Relaxed crystal structures

SiC2H4F4 (P-1), relaxed in r2SCAN+rVV10:
{"group": "P-1", "cell": {"a": 8.129, "b": 6.718, "c": 5.078, "alpha": 89.35, "beta": 81.27, "gamma": 118.68}, "sites": [["Si", "2i", 0.326, 0.6652, 0.8669], ["F", "2i", 0.2833, 0.6257, 0.1789], ["F", "2i", 0.4138, 0.924, 0.776], ["F", "2i", 0.1366, 0.5281, 0.7577], ["F", "2i", 0.4695, 0.5819, 0.7535], ["C", "2i", 0.0558, 0.0119, 0.1117], ["C", "2i", 0.9471, -0.0004, 0.3886], ["H", "2i", 0.1908, 0.1732, 0.0725], ["H", "2i", 0.0956, 0.8775, 0.1103], ["H", "2i", 0.8072, 0.8451, 0.4209], ["H", "2i", 0.9194, 0.144, 0.3995]]}

BeCHF2 (P-3m1), relaxed in r2SCAN+rVV10:
{"group": "P-3m1", "cell": {"a": 5.053, "c": 18.319}, "sites": [["C", "2d", "1/3", "2/3", 0.9875], ["C", "6i", 0.1667, 0.8333, 0.0126], ["H", "2d", "1/3", "2/3", 0.9273], ["H", "6i", 0.1669, 0.8331, 0.0728], ["F", "6i", 0.8333, 0.1667, 0.2028], ["F", "6i", 0.8334, 0.1666, 0.4268], ["F", "2c", 0, 0, 0.3147], ["F", "2d", "1/3", "2/3", 0.6852], ["Be", "2c", 0, 0, 0.23], ["Be", "2c", 0, 0, 0.3995], ["Be", "2d", "1/3", "2/3", 0.77], ["Be", "2d", "1/3", "2/3", 0.6004]]}

BaCHF2 (P-3), relaxed in r2SCAN+rVV10:
{"group": "P-3", "cell": {"a": 4.357, "c": 26.252}, "sites": [["C", "6g", 0.3333, 0, 0.0088], ["H", "6g", 0.3315, -0.0038, 0.0508], ["Ba", "2d", "1/3", "2/3", 0.8382], ["Ba", "2c", 0, 0, 0.2966], ["Ba", "2d", "1/3", "2/3", 0.4322], ["F", "2d", "1/3", "2/3", 0.1321], ["F", "2c", 0, 0, 0.1961], ["F", "2d", "1/3", "2/3", 0.7381], ["F", "2d", "1/3", "2/3", 0.3305], ["F", "2c", 0, 0, 0.3984], ["F", "2d", "1/3", "2/3", 0.5339]]}

SiC2H3F3 (Pma2), relaxed in r2SCAN+rVV10:
{"group": "Pma2", "cell": {"a": 5.162, "b": 7.251, "c": 5.045}, "sites": [["Si", "2c", 0.25, 0.2694, 0], ["C", "2a", 0, 0, 0.3017], ["C", "2c", 0.25, 0.0329, 0.1361], ["H", "2c", 0.25, 0.9361, 0.9693], ["H", "4d", 0.0342, 0.8819, 0.4328], ["F", "2c", 0.25, 0.4157, 0.2306], ["F", "4d", 0.0059, 0.3077, 0.8203]]}

BaCHF2 (P-3), relaxed in r2SCAN+rVV10:
{"group": "P-3", "cell": {"a": 4.362, "c": 52.182}, "sites": [["C", "6g", 0.3333, 0.0001, 0.0487], ["C", "6g", 0.6667, 0.0001, 0.0399], ["H", "6g", 0.3315, -0.0036, 0.0699], ["H", "6g", 0.6667, 0.0002, 0.0187], ["Ba", "2d", "1/3", "2/3", 0.8744], ["Ba", "2c", 0, 0, 0.1934], ["Ba", "2d", "1/3", "2/3", 0.2615], ["Ba", "2d", "1/3", "2/3", 0.6703], ["Ba", "2c", 0, 0, 0.3978], ["Ba", "2d", "1/3", "2/3", 0.4659], ["F", "2d", "1/3", "2/3", 0.1107], ["F", "2c", 0, 0, 0.1428], ["F", "2d", "1/3", "2/3", 0.824], ["F", "2d", "1/3", "2/3", 0.2104], ["F", "2c", 0, 0, 0.2446], ["F", "2d", "1/3", "2/3", 0.7215], ["F", "2d", "1/3", "2/3", 0.3127], ["F", "2c", 0, 0, 0.3467], ["F", "2d", "1/3", "2/3", 0.6192], ["F", "2d", "1/3", "2/3", 0.4148], ["F", "2c", 0, 0, 0.4489], ["F", "2d", "1/3", "2/3", 0.5171]]}

BaCHF2 (P-1), relaxed in r2SCAN+rVV10:
{"group": "P-1", "cell": {"a": 4.357, "b": 4.357, "c": 26.277, "alpha": 91.52, "beta": 86.9, "gamma": 120}, "sites": [["C", "2i", 0.3305, -0.0002, 0.0088], ["C", "2i", -0.0031, 0.3332, 0.0088], ["C", "2i", 0.6639, 0.6669, 0.0087], ["H", "2i", 0.3147, -0.0048, 0.0509], ["H", "2i", -0.0195, 0.335, 0.0509], ["H", "2i", 0.6546, 0.6691, 0.0508], ["Ba", "2i", 0.2779, 0.3347, 0.1616], ["Ba", "2i", 0.5669, 0.0009, 0.2965], ["Ba", "2i", 0.8556, 0.6669, 0.4322], ["F", "2i", 0.9543, 0.6682, 0.132], ["F", "2i", 0.5999, 0.0013, 0.1959], ["F", "2i", 0.2449, 0.3343, 0.2618], ["F", "2i", 0.8891, 0.6674, 0.3304], ["F", "2i", 0.5334, 0.0004, 0.3983], ["F", "2i", 0.1778, 0.3335, 0.4661]]}
